Relaxed structures from a DFT study of these cases:
- an O vacancy with added 2 H near the interface of amorphous HfO2 on amorphous InGa3Zn2O8
- an O vacancy near the interface of amorphous HfO2 on amorphous InGa3Zn2O8

They can include metastable forms and reference structures, such as a clean host or a free molecule. Learned potentials proposed many of the starting structures, and made any amorphous part.

A periodic cell (Ga30H2Hf40In10O159Zn20, charge +2), relaxed in HSE06:
261
Lattice="11 0 0 0 11 0 0 0 25.96" pbc="T T T"
Ga 0.891 4.83 0.211
O 0.667 1.312 0.366
Ga 1.848 9.317 0.558
O 4.55 5.713 0.708
O 4.322 10.972 0.668
O 0.637 7.96 0.78
O 3.506 8.438 0.899
Zn 4.785 1.874 1.014
O 10.287 5.811 0.96
In 9.762 2.424 1.097
O 7.702 9.949 1.322
Zn 7.297 0.839 1.716
O 1.855 5.478 1.696
O 7.214 5.841 1.71
Zn 7.11 7.945 1.799
In 9.78 9.819 1.847
O 1.029 10.325 1.927
Ga 1.412 1.264 2.123
Zn 5.743 4.563 2.109
Ga 4.521 9.759 2.103
O 3.163 2.002 2.191
O 6.242 2.602 2.153
Ga 0.527 6.748 2.278
O 9.077 7.785 2.331
O 0.601 3 2.38
In 3.48 6.76 2.433
O 9.351 0.853 2.478
Ga 8.921 5.578 2.536
O 8.918 3.697 2.561
Zn 2.645 3.819 2.705
O 5.237 8.06 2.861
O 5.772 0.039 3.002
O 1.725 7.839 3.151
O 4.242 4.917 3.369
O 3.338 10.145 3.463
Zn 7.575 2.838 3.64
O 10.607 5.765 3.559
Zn 4.039 0.983 3.715
Ga 1.506 9.645 3.722
Ga 0.176 4.039 3.876
O 10.289 9.637 3.995
O 1.168 0.732 4.067
O 8.188 6.051 4.283
In 10.079 0.78 4.501
In 9.053 7.95 4.484
Ga 6.748 10.638 4.48
O 1.908 4.241 4.568
Ga 5.444 7.874 4.709
O 7.098 8.875 4.686
O 8.01 0.97 4.942
O 3.472 6.907 4.882
O 10.257 2.94 5.029
O 6.601 3.567 5.09
Ga 3.45 5.069 5.146
O 3.684 1.912 5.303
Ga 7.209 5.199 5.532
O 1.61 9.322 5.586
O 5.893 6.441 5.723
O 5.873 0.216 5.996
In 1.884 1.241 6.012
Zn 5.048 2.922 6.143
Ga 2.757 8.042 6.109
O 4.564 8.701 6.342
O 9.715 7.893 6.453
O 10.779 0.307 6.554
Zn 0.003 9.308 6.671
Ga 7.413 1.127 6.762
Ga 10.427 3.39 6.79
O 4.053 4.545 6.828
Ga 4.713 10.392 7.104
O 1.014 2.612 7.325
O 10.508 5.132 7.294
O 7.923 5.193 7.259
O 3.009 0.011 7.418
Zn 5.637 7.238 7.414
O 9.041 2.323 7.54
O 6.263 2.328 7.576
Ga 9.1 6.607 7.608
O 2.028 7.461 7.699
O 8.247 10.76 7.784
Ga 9.864 0.641 8.157
Zn 0.909 5.92 8.205
O 7.382 7.631 8.248
In 7.661 3.62 8.64
O 5.719 10.326 8.645
Ga 4.175 4.705 8.741
O 0.377 9.8 8.675
Ga 7.443 9.395 8.84
O 4.517 6.694 8.908
Ga 2.154 10.359 8.911
Zn 1.738 2.658 9.029
Zn 5.348 1.735 9.237
O 3.709 2.942 9.202
O 10.157 6.909 9.21
Ga 2.807 7.412 9.435
O 5.98 4.65 9.545
O 2.34 5.491 9.548
O 3.38 9.199 9.676
O 1.904 0.794 9.991
O 9.836 0.982 9.979
Ga 10.691 8.67 10.007
O 7.125 2.084 10.059
O 8.91 9.332 10.142
In 6.292 6.634 10.194
O 8.837 4.185 10.424
Ga 4.902 9.963 10.445
O 6.384 8.801 10.504
O 1.31 7.836 10.613
Ga 9.525 5.884 10.681
O 4.725 0.753 10.776
O 1.072 3.182 10.763
Ga 8.251 0.949 10.952
Zn 0.389 0.395 11.062
O 8.108 6.859 11.21
In 3.172 2.013 11.307
Ga 1.794 4.875 11.304
Zn 7.245 3.512 11.51
O 10.991 5.413 11.663
Ga 7.932 8.795 11.67
O 3.41 4.047 11.752
O 5.115 6.655 11.943
O 0.015 9.579 11.872
In 10.256 3.174 12.044
O 7.48 10.727 12.13
O 8.359 2.094 12.441
Ga 1.125 8.06 12.505
O 4.769 9.637 12.466
Ga 4.635 5.039 12.587
H 5.52 10.232 12.597
O 10.907 1.234 12.715
O 2.121 6.343 12.825
O 6.044 3.879 12.88
O 2.684 1.01 13.057
Zn 5.793 7.91 13.262
O 1.081 3.663 13.41
O 7.661 8.33 13.412
O 10.622 7.461 13.5
Zn 10.346 10.469 13.473
O 9.521 4.432 13.641
Zn 3.375 10.29 13.722
Hf 0.27 5.545 13.841
Hf 7.279 0.865 13.957
O 2.19 8.685 13.983
Hf 1.269 1.877 14.211
H 5.277 1.891 14.396
O 4.439 5.298 14.436
Zn 8.938 7.408 14.57
Hf 3.229 6.959 14.721
O 8.792 10.844 14.682
Hf 5.92 3.874 14.947
O 4.954 8.072 14.965
O 7.642 2.511 15.092
O 6.042 10.797 15.232
O 0.489 10.929 15.155
O 10.437 2.307 15.268
O 1.716 5.733 15.324
Hf 9.186 3.96 15.635
O 7.257 5.131 15.605
O 10.145 5.825 15.625
O 3.262 10.633 15.646
O 2.534 2.31 15.713
Hf 9.794 0.707 16.197
Hf 4.571 1.105 16.193
O 7.971 7.793 16.244
Hf 1.58 9.527 16.308
Hf 6.209 8.939 16.464
O 5.024 3.177 16.556
O 2.74 7.753 16.601
O 0.016 8.05 16.695
O 0.173 3.953 17.032
Hf 0.729 6.14 17.042
Hf 1.98 3.048 17.462
O 8.651 4.36 17.541
O 5.543 7.247 17.492
O 10.442 10.345 17.537
O 5.984 1.089 17.639
Hf 7.125 5.854 17.584
O 7.692 9.85 17.749
Hf 9.271 8.517 17.782
O 9.414 1.744 17.881
O 2.317 4.969 18.026
O 5.091 9.658 18.04
O 2.272 10.033 18.017
O 3.529 1.788 18.063
Hf 3.752 8.066 18.474
O 0.973 1.695 18.554
Hf 5.405 2.797 18.727
O 6.122 4.655 18.713
O 8.363 6.93 18.723
Hf 10.088 3.606 18.823
O 10.815 5.746 18.868
O 1.735 7.552 19.054
Hf 10.207 0.412 19.301
Hf 6.522 10.929 19.277
Hf 2.801 0.418 19.462
O 10.223 8.476 19.571
O 3.91 6.446 19.74
O 7.022 2.077 19.788
Hf 1.815 5.67 19.936
O 4.754 0.895 20.076
O 8.871 4.498 20.148
O 8.474 10.762 20.133
O 0.828 3.867 20.19
O 3.373 9.414 20.157
O 0.886 10.799 20.283
O 4.468 3.473 20.43
Hf 9.529 6.447 20.448
O 9.931 2.088 20.463
Hf 1.023 8.771 20.592
O 6.252 9.729 20.985
O 2.469 1.705 21.112
Hf 7.711 3.23 21.3
Hf 4.684 5.333 21.317
O 0.447 6.776 21.284
O 8.163 7.659 21.332
Hf 0.635 2.331 21.533
O 6.668 4.913 21.789
O 2.642 5.532 21.78
Hf 8.215 9.598 21.844
Hf 4.466 9.046 21.914
Hf 4.323 2.007 22.009
O 10.368 9.471 21.972
O 5.356 7.171 22.066
O 2.357 8.394 22.18
O 9.154 5.598 22.393
O 6.313 2.15 22.515
O 4.271 10.968 22.542
O 4.279 3.961 22.927
Hf 7.298 6.636 22.914
O 8.748 2.806 22.976
O 0.514 3.494 23.116
Hf 1.662 6.745 23.126
O 0.501 0.938 23.213
O 7.316 8.649 23.506
O 8.753 10.726 23.527
Hf 10.751 10.153 23.789
Hf 9.671 4.393 23.92
O 3.21 1.708 24.045
O 0.351 8.179 23.978
O 4.349 8.927 24.038
Hf 7.153 2.175 24.435
O 5.859 5.92 24.443
O 3.171 6.344 24.392
O 0.352 5.774 24.537
Hf 3.957 10.861 24.58
O 6.123 0.28 24.688
Hf 1.307 2.185 24.667
O 8.583 6.436 24.662
Hf 4.181 4.454 24.837
O 1.951 10.257 24.956
O 8.063 3.886 25.104
Hf 7.547 9.932 25.161
Hf 4.704 7.433 25.348
O 5.454 2.97 25.415
Hf 10.225 7.343 25.42
O 10.711 3.475 25.534
O 2.361 3.818 25.49
O 9.658 9.386 25.554
Zn 7.249 5.471 25.809
O 8.254 1.253 25.902
O 6.378 8.32 25.95

A periodic cell (Ga30H2Hf40In10O159Zn20, charge +2), relaxed in HSE06:
261
Lattice="11 0 0 0 11 0 0 0 25.96" pbc="T T T"
O 6.372 8.317 0
Ga 0.869 4.829 0.255
O 0.654 1.325 0.365
Ga 1.838 9.316 0.56
O 4.532 5.713 0.715
O 0.669 7.924 0.73
O 4.291 10.993 0.681
O 3.498 8.448 0.912
Zn 4.771 1.894 1.029
O 10.266 5.809 0.967
In 9.726 2.453 1.095
O 7.687 9.96 1.33
Zn 7.275 0.854 1.717
O 1.844 5.509 1.72
O 7.209 5.87 1.71
Zn 7.12 7.965 1.811
In 9.777 9.867 1.832
O 1.012 10.339 1.901
Ga 1.401 1.305 2.115
O 6.238 2.624 2.145
Ga 4.514 9.781 2.107
O 3.153 2.038 2.191
Zn 5.748 4.587 2.15
Ga 0.5 6.782 2.276
O 9.123 7.825 2.294
O 0.595 3.054 2.353
O 9.332 0.886 2.468
Ga 8.917 5.589 2.533
In 3.453 6.803 2.464
O 8.896 3.715 2.563
Zn 2.663 3.853 2.724
O 5.241 8.097 2.851
O 5.756 0.072 2.996
O 1.681 7.885 3.151
O 4.241 4.969 3.378
O 3.322 10.163 3.454
Zn 7.568 2.837 3.649
O 10.593 5.794 3.562
Zn 4.011 0.996 3.717
Ga 1.475 9.693 3.711
Ga 0.199 4.082 3.866
O 1.163 0.777 4.029
O 10.301 9.692 3.973
O 8.17 6.137 4.239
In 10.076 0.835 4.484
In 9.078 8.007 4.455
Ga 6.747 10.694 4.473
O 1.917 4.308 4.571
Ga 5.46 7.951 4.697
O 7.12 8.933 4.657
O 7.999 1.044 4.916
O 3.466 6.983 4.853
O 10.29 2.98 5.015
O 6.55 3.665 5.012
Ga 3.453 5.149 5.155
O 3.649 1.944 5.288
Ga 7.189 5.274 5.474
O 1.638 9.421 5.582
O 5.873 6.507 5.699
O 5.872 0.262 5.982
In 1.876 1.226 6.022
Zn 5.017 2.98 6.086
Ga 2.787 8.135 6.085
O 4.588 8.772 6.334
O 9.737 7.962 6.419
O 10.8 0.336 6.498
Zn 0.05 9.342 6.701
Ga 7.403 1.182 6.755
Ga 10.46 3.455 6.773
O 4.059 4.61 6.825
Ga 4.737 10.448 7.143
O 10.541 5.204 7.245
O 7.921 5.303 7.187
O 0.991 2.597 7.354
Zn 5.677 7.302 7.398
O 3.038 0.095 7.472
O 6.245 2.424 7.487
O 9.048 2.394 7.471
Ga 9.124 6.68 7.567
O 2.086 7.521 7.667
O 8.283 10.855 7.777
Ga 9.925 0.743 8.085
Zn 0.943 6.004 8.159
O 7.378 7.728 8.265
In 7.649 3.709 8.521
Ga 4.184 4.747 8.746
O 0.472 9.841 8.651
O 5.758 10.492 8.654
Ga 7.429 9.507 8.85
O 4.573 6.74 8.893
Zn 1.771 2.66 9.041
Ga 2.214 10.451 8.996
Zn 5.305 1.674 9.149
O 10.211 7.005 9.138
O 3.723 2.987 9.191
Ga 2.885 7.506 9.393
O 2.388 5.557 9.495
O 6.011 4.705 9.617
O 3.465 9.281 9.696
O 9.989 1.082 9.888
O 7.103 2.086 9.858
Ga 10.741 8.742 9.97
O 1.859 0.851 10.099
O 8.963 9.392 10.071
O 8.862 4.34 10.175
In 6.307 6.761 10.216
Ga 9.502 6 10.567
O 1.371 7.848 10.554
O 6.417 8.972 10.561
Ga 8.332 1.051 10.681
O 1.076 3.309 10.741
O 4.695 0.869 10.807
Ga 4.869 10.051 10.765
Zn 6.975 3.59 11.244
Ga 1.813 5.01 11.23
O 8.139 6.983 11.184
Zn 0.359 0.404 11.254
In 3.153 2.072 11.388
O 10.939 5.51 11.632
Ga 7.996 8.958 11.669
In 10.269 3.374 11.806
O 3.352 4.097 11.78
O 5.062 6.734 11.908
O 0.079 9.538 11.879
O 8.421 2.444 11.99
O 7.96 10.89 12.062
Ga 1.223 8.016 12.438
Ga 4.599 5.125 12.569
O 4.621 9.674 12.554
O 10.523 1.273 12.801
O 5.956 3.904 12.79
O 2.057 6.296 12.758
O 2.301 0.984 12.984
Zn 5.681 8.158 13.155
O 7.61 8.351 13.364
Hf 8.568 1.222 13.602
O 0.88 3.593 13.557
O 9.437 4.462 13.584
O 10.587 7.572 13.589
Zn 3.244 10.349 13.645
Hf 0.219 5.535 13.817
Zn 10.384 9.61 13.758
O 2.185 8.606 13.992
Hf 1.008 1.758 14.293
O 4.387 5.293 14.425
H 4.838 1.888 14.498
Zn 8.725 7.243 14.476
H 5.691 10.47 14.53
O 8.859 10.517 14.619
O 7.492 2.52 14.758
Hf 5.794 3.743 14.846
Hf 3.278 6.998 14.795
O 5.058 8.031 14.999
O 9.925 1.979 15.198
O 0.395 10.756 15.199
O 1.683 5.787 15.275
Hf 9.004 3.877 15.533
O 5.876 10.66 15.458
O 7.164 4.994 15.586
O 10.077 5.698 15.603
O 3.147 10.652 15.583
O 2.308 2.204 15.783
Hf 4.45 1.094 16.256
O 7.965 7.561 16.27
Hf 9.588 0.243 16.38
Hf 1.615 9.511 16.405
Hf 6.307 8.787 16.472
O 5.008 3.136 16.593
O 2.853 7.789 16.642
O 0.07 7.897 16.695
O 0.089 3.755 16.992
Hf 0.621 5.92 16.972
O 8.168 9.91 17.274
O 8.585 4.19 17.502
O 5.529 7.136 17.474
Hf 1.904 2.946 17.553
Hf 7.096 5.758 17.561
O 10.741 10.188 17.643
O 5.913 1.011 17.706
Hf 9.405 8.335 17.764
O 9.426 1.517 17.953
O 2.225 4.912 17.982
O 2.551 10.021 18.027
O 3.503 1.782 18.132
O 5.45 9.476 18.234
Hf 3.811 8.046 18.527
O 0.975 1.573 18.67
Hf 5.384 2.785 18.747
O 8.332 6.855 18.721
Hf 9.991 3.429 18.79
O 6.108 4.625 18.772
O 10.769 5.739 18.834
O 1.769 7.58 19.132
Hf 10.225 0.249 19.402
Hf 6.424 10.955 19.413
Hf 2.789 0.381 19.54
O 10.197 8.432 19.607
O 3.881 6.363 19.704
O 7.006 2.073 19.822
Hf 1.771 5.652 19.897
O 0.767 3.822 20.109
O 8.86 4.404 20.125
O 8.399 10.633 20.072
O 4.741 0.885 20.153
O 3.461 9.384 20.209
O 0.956 10.684 20.327
Hf 9.484 6.37 20.446
O 9.924 1.958 20.5
O 4.441 3.443 20.458
Hf 1.005 8.69 20.665
O 6.232 9.765 21.137
O 2.44 1.714 21.163
Hf 7.664 3.234 21.344
Hf 4.637 5.311 21.316
O 0.395 6.706 21.294
O 8.146 7.621 21.339
Hf 0.611 2.355 21.537
O 6.62 4.899 21.798
O 2.588 5.492 21.751
Hf 8.192 9.558 21.872
Hf 4.455 9.033 21.983
O 10.34 9.505 21.957
Hf 4.278 2.019 22.076
O 5.327 7.151 22.066
O 2.342 8.335 22.216
O 9.088 5.524 22.368
O 6.276 2.142 22.543
O 4.201 10.971 22.578
Hf 7.268 6.608 22.921
O 8.707 2.799 23.013
O 4.241 3.971 22.952
O 0.481 3.524 23.112
Hf 1.633 6.682 23.143
O 0.471 0.953 23.223
O 7.326 8.607 23.538
O 8.732 10.71 23.536
Hf 10.736 10.156 23.794
O 0.291 8.156 23.937
Hf 9.634 4.397 23.953
O 3.188 1.726 24.081
O 4.332 8.928 24.086
O 3.165 6.339 24.389
Hf 7.13 2.162 24.458
O 5.851 5.914 24.456
O 0.33 5.766 24.56
O 8.59 6.378 24.646
Hf 3.919 10.864 24.607
O 6.099 0.267 24.699
Hf 1.276 2.204 24.671
Hf 4.159 4.456 24.87
O 1.916 10.244 24.946
O 8.054 3.856 25.165
Hf 7.531 9.934 25.175
O 5.435 2.967 25.418
Hf 10.204 7.348 25.424
Hf 4.697 7.424 25.38
O 10.693 3.478 25.537
O 2.333 3.832 25.509
O 9.658 9.393 25.562
Zn 7.232 5.458 25.822
O 8.24 1.226 25.901

A periodic cell (Ga30H2Hf40In10O159Zn20), relaxed in HSE06:
261
Lattice="11 0 0 0 11 0 0 0 25.96" pbc="T T T"
O 6.333 8.385 0.006
Ga 0.886 4.858 0.192
O 0.646 1.325 0.364
Ga 1.822 9.343 0.559
O 4.524 5.753 0.734
O 4.291 10.984 0.654
O 0.605 7.992 0.781
O 10.276 5.84 0.945
O 3.47 8.465 0.905
Zn 4.757 1.886 0.998
In 9.736 2.448 1.091
O 7.704 9.967 1.329
Zn 7.283 0.857 1.721
O 1.832 5.49 1.691
O 7.179 5.862 1.722
Zn 7.079 7.967 1.802
In 9.766 9.826 1.853
O 1.003 10.343 1.929
Ga 1.381 1.278 2.13
O 6.218 2.607 2.149
Zn 5.713 4.571 2.112
Ga 4.489 9.773 2.096
O 3.134 2.011 2.175
Ga 0.502 6.756 2.268
O 9.04 7.784 2.347
O 0.568 3.009 2.383
O 9.335 0.875 2.472
O 8.881 3.721 2.542
Ga 8.889 5.604 2.544
In 3.458 6.761 2.451
Zn 2.614 3.823 2.704
O 5.203 8.075 2.867
O 5.747 0.043 2.979
O 1.699 7.854 3.134
O 4.214 4.899 3.368
O 10.581 5.776 3.548
O 3.31 10.17 3.456
Zn 7.56 2.849 3.644
Zn 4.027 1.003 3.709
Ga 1.485 9.657 3.726
Ga 0.138 4.047 3.879
O 10.254 9.646 3.986
O 1.141 0.743 4.064
O 8.167 6.044 4.302
In 10.049 0.782 4.512
In 9.02 7.952 4.499
Ga 6.709 10.639 4.469
O 1.868 4.252 4.555
Ga 5.415 7.875 4.719
O 7.067 8.878 4.672
O 7.971 0.969 4.925
O 3.434 6.886 4.856
O 10.192 2.946 5.007
O 6.577 3.565 5.088
Ga 3.425 5.048 5.15
O 3.649 1.992 5.251
Ga 7.184 5.191 5.556
O 1.566 9.288 5.57
O 5.859 6.43 5.713
O 5.808 0.221 5.96
In 1.869 1.29 5.999
Ga 2.711 8.008 6.098
Zn 5.027 2.922 6.162
O 4.521 8.676 6.324
O 10.761 0.322 6.544
O 9.675 7.89 6.454
Zn 10.972 9.3 6.678
Ga 7.372 1.105 6.755
Ga 10.351 3.392 6.779
O 4.033 4.546 6.827
Ga 4.682 10.36 7.105
O 10.448 5.139 7.234
O 2.978 0.03 7.344
O 0.979 2.668 7.273
O 7.871 5.166 7.287
Zn 5.582 7.187 7.428
O 8.996 2.316 7.545
O 6.232 2.303 7.578
Ga 9.031 6.615 7.625
O 1.974 7.392 7.656
O 8.23 10.739 7.728
Ga 9.831 0.618 8.157
Zn 0.835 5.879 8.214
O 7.332 7.623 8.194
O 0.348 9.772 8.63
O 5.72 10.359 8.602
In 7.6 3.59 8.692
Ga 4.122 4.676 8.767
Ga 7.381 9.385 8.809
Ga 2.122 10.368 8.846
O 4.464 6.655 8.917
Zn 1.647 2.682 9.001
O 3.658 2.905 9.144
Zn 5.333 1.565 9.19
O 10.136 6.855 9.2
Ga 2.738 7.398 9.408
O 2.274 5.475 9.542
O 3.371 9.168 9.456
O 5.925 4.617 9.559
O 1.818 0.801 9.897
O 9.823 0.978 9.964
Ga 10.663 8.669 9.998
O 8.871 9.242 10.028
O 7.05 2.038 10.1
In 6.205 6.595 10.245
O 8.751 4.149 10.47
O 6.326 8.793 10.474
O 1.287 7.85 10.616
Ga 4.743 9.848 10.594
O 4.558 0.665 10.666
Ga 9.481 5.849 10.678
O 1.053 3.178 10.755
Ga 8.257 0.982 10.974
Zn 0.409 0.408 11.085
In 3.129 2.067 11.193
O 8.063 6.831 11.163
Ga 1.758 4.877 11.335
Zn 7.138 3.461 11.609
Ga 7.887 8.746 11.607
O 3.409 4.075 11.705
O 10.929 5.355 11.656
O 10.94 9.581 11.824
O 5.116 6.517 12.003
In 10.185 3.189 12.104
O 7.92 10.614 12.149
O 4.291 9.311 12.293
O 8.266 2.092 12.504
Ga 1.043 8.099 12.528
O 10.809 1.223 12.709
Ga 4.631 4.929 12.691
O 2.045 6.335 12.818
H 5.466 0.731 13.034
O 2.614 1.16 12.95
O 5.987 3.74 13.072
Zn 5.561 8.094 13.126
Zn 9.746 10.589 13.096
O 7.477 8.291 13.333
O 0.992 3.676 13.391
O 10.474 7.395 13.364
Zn 4.012 10.836 13.405
O 9.43 4.492 13.675
Hf 0.211 5.553 13.859
Hf 7.04 0.959 14.126
Hf 1.228 1.864 14.196
O 1.914 8.525 14.172
Zn 8.827 7.428 14.405
O 4.325 5.189 14.52
Hf 3.177 6.924 14.7
O 8.675 10.924 14.729
O 4.95 7.928 14.972
H 5.132 1.932 15.149
O 10.339 2.397 15.222
O 7.535 2.582 15.206
Hf 5.852 3.917 15.196
O 3.285 10.552 15.192
O 0.497 0.05 15.267
O 1.672 5.715 15.342
O 6.047 10.662 15.41
O 2.382 2.386 15.728
Hf 9.111 4.035 15.673
O 7.253 5.219 15.669
O 10.141 5.849 15.681
Hf 1.658 9.534 15.994
Hf 9.799 0.743 16.131
O 8.106 7.985 16.096
Hf 6.261 8.791 16.339
Hf 4.376 0.436 16.613
O 2.756 7.73 16.616
O 0.072 8.143 16.726
Hf 0.719 6.229 17.042
O 0.116 3.962 17.086
O 5.442 3.979 17.154
Hf 1.935 3.103 17.46
O 8.511 4.26 17.64
O 5.582 7.215 17.587
O 10.147 10.347 17.584
O 2.511 10.478 17.613
O 6.003 1.159 17.724
O 4.921 9.719 17.682
Hf 6.897 5.585 17.82
Hf 9.193 8.48 17.771
O 9.465 1.789 17.88
O 3.576 1.92 18.048
O 2.3 5.022 18.017
O 7.502 9.646 17.964
Hf 3.765 8.026 18.417
O 1.007 1.723 18.628
O 8.287 6.826 18.671
Hf 10.065 3.622 18.836
Hf 5.38 2.815 18.861
O 10.803 5.766 18.873
O 1.735 7.603 19.036
Hf 10.207 0.459 19.258
Hf 6.591 10.99 19.312
Hf 2.749 0.478 19.429
O 6.181 4.723 19.501
O 10.161 8.382 19.597
O 3.911 6.45 19.691
O 7.03 2.071 19.868
Hf 1.826 5.69 19.926
O 3.437 9.442 20.009
O 4.718 0.919 20.073
O 0.905 10.676 20.096
O 0.852 3.903 20.211
O 8.9 4.505 20.224
O 8.499 10.812 20.165
Hf 9.492 6.47 20.422
O 9.943 2.108 20.483
O 4.254 3.429 20.467
Hf 0.944 8.73 20.581
O 6.251 9.77 20.985
O 2.391 1.626 21.167
Hf 4.786 5.309 21.204
Hf 7.669 3.301 21.325
O 0.436 6.749 21.294
O 8.133 7.685 21.343
Hf 0.614 2.407 21.543
O 2.703 5.596 21.75
Hf 8.207 9.623 21.844
Hf 4.444 9.048 21.851
Hf 4.264 2.008 22.033
O 6.661 4.905 22.04
O 5.362 7.191 22.015
O 10.365 9.511 21.96
O 2.358 8.414 22.111
O 9.152 5.664 22.433
O 6.265 2.156 22.53
O 4.239 10.952 22.528
O 4.265 3.973 22.925
Hf 7.287 6.679 22.946
O 8.719 2.844 22.987
O 0.497 3.542 23.143
Hf 1.681 6.756 23.091
O 0.47 0.977 23.226
O 7.304 8.697 23.524
O 8.751 10.753 23.527
Hf 10.746 10.182 23.786
Hf 9.649 4.426 23.927
O 3.192 1.702 24.044
O 0.358 8.204 23.951
O 4.325 8.917 24.007
Hf 7.118 2.209 24.432
O 3.147 6.367 24.409
O 0.352 5.802 24.524
O 5.832 5.972 24.483
Hf 3.942 10.847 24.56
O 6.095 0.303 24.685
Hf 1.292 2.205 24.674
O 8.556 6.476 24.704
Hf 4.171 4.494 24.806
O 1.925 10.268 24.947
O 8.055 3.902 25.133
Hf 7.54 9.976 25.165
O 5.434 3.005 25.419
Hf 10.229 7.368 25.395
Hf 4.676 7.464 25.368
O 10.7 3.499 25.541
O 2.355 3.838 25.477
O 9.655 9.41 25.545
Zn 7.228 5.483 25.825
O 8.223 1.259 25.891
